Relaxed surfaces of MoZn7 (Fm-3m)

Miller indices refer to the conventional cell with roughly a = 7.7 Å. A slab's termination, or an adsorbate's site, needn't be the most stable one. Unless it was free, the lattice is the bulk crystal's, which may come from another functional.

A (111) slab with NH3 added as an adsorbate (3 H, 6 Mo, 1 N and 42 Zn atoms), relaxed in RPBE with the first 24 atoms held:
52
Lattice="0 9.6729 0 -8.3769 4.8364 0 0 0 21.4198" pbc="T T F"
Zn -5.585 3.224 5.574
Zn 0 3.224 5.574
Zn -2.792 8.061 5.574
Zn -1.423 0.821 6.098
Zn -2.792 3.194 6.098
Zn -6.954 5.658 6.098
Zn -4.215 5.658 6.098
Zn -1.37 5.658 6.098
Zn -5.585 8.03 6.098
Zn 0 8.03 6.098
Zn -7.007 10.494 6.098
Zn -4.162 10.494 6.098
Mo 0 0 8.32
Zn -4.188 2.418 8.32
Zn -1.396 2.418 8.32
Zn -5.585 4.836 8.32
Mo -2.792 4.836 8.32
Zn 0 4.836 8.32
Zn -6.981 7.255 8.32
Zn -4.188 7.255 8.32
Zn -1.396 7.255 8.32
Mo -5.585 9.673 8.32
Zn -2.792 9.673 8.32
Zn -6.981 12.091 8.32
Zn -6.976 4.029 10.628
Zn -4.194 4.028 10.628
Zn -1.429 4.026 10.572
Zn -8.356 6.424 10.572
Zn -2.814 6.425 10.571
Zn -6.97 8.899 10.572
Zn -4.2 8.899 10.572
Zn -1.364 8.862 10.572
Zn -5.585 11.292 10.628
Zn -2.745 1.588 10.862
Zn -0.046 6.421 10.861
Zn -5.587 6.504 10.86
Mo -0.001 3.226 12.678
Mo -2.793 8.062 12.678
Mo -5.585 3.226 12.853
Zn -1.358 0.786 13.101
Zn -2.773 3.256 13.07
Zn -7.018 5.646 13.07
Zn -4.151 5.648 13.063
Zn -1.435 5.621 13.101
Zn -5.586 8.106 13.101
Zn -0.024 8.093 13.064
Zn -6.965 10.448 13.07
Zn -4.205 10.444 13.064
N -5.585 3.225 15.214
H -5.474 4.169 15.583
H -4.822 12.329 15.582
H -6.458 12.521 15.583

A (111) slab (6 Mo and 42 Zn atoms), relaxed in RPBE with the first 24 atoms held:
48
Lattice="0 9.6729 0 -8.3769 4.8364 0 0 0 21.4198" pbc="T T F"
Zn -5.585 3.224 5.574
Zn 0 3.224 5.574
Zn -2.792 8.061 5.574
Zn -1.423 0.821 6.098
Zn -2.792 3.194 6.098
Zn -6.954 5.658 6.098
Zn -4.215 5.658 6.098
Zn -1.37 5.658 6.098
Zn -5.585 8.03 6.098
Zn 0 8.03 6.098
Zn -7.007 10.494 6.098
Zn -4.162 10.494 6.098
Mo 0 0 8.32
Zn -4.188 2.418 8.32
Zn -1.396 2.418 8.32
Zn -5.585 4.836 8.32
Mo -2.792 4.836 8.32
Zn 0 4.836 8.32
Zn -6.981 7.255 8.32
Zn -4.188 7.255 8.32
Zn -1.396 7.255 8.32
Mo -5.585 9.673 8.32
Zn -2.792 9.673 8.32
Zn -6.981 12.091 8.32
Zn -0.001 1.593 10.58
Zn -6.999 4.042 10.58
Zn -4.171 4.041 10.58
Zn -1.414 4.041 10.58
Zn -2.793 6.43 10.58
Zn -6.964 8.878 10.58
Zn -4.206 8.878 10.58
Zn -1.379 8.878 10.58
Zn -5.585 11.266 10.579
Zn -2.793 1.614 11.101
Zn -5.585 6.448 11.099
Zn 0 6.45 11.1
Mo -5.585 3.226 12.697
Mo -0.001 3.226 12.697
Mo -2.793 8.062 12.697
Zn -1.344 0.777 13.183
Zn -2.792 3.287 13.182
Zn -7.035 5.614 13.182
Zn -4.136 5.614 13.182
Zn -1.45 5.613 13.182
Zn -5.585 8.123 13.182
Zn -0.002 8.123 13.182
Zn -6.929 10.448 13.182
Zn -4.242 10.449 13.182
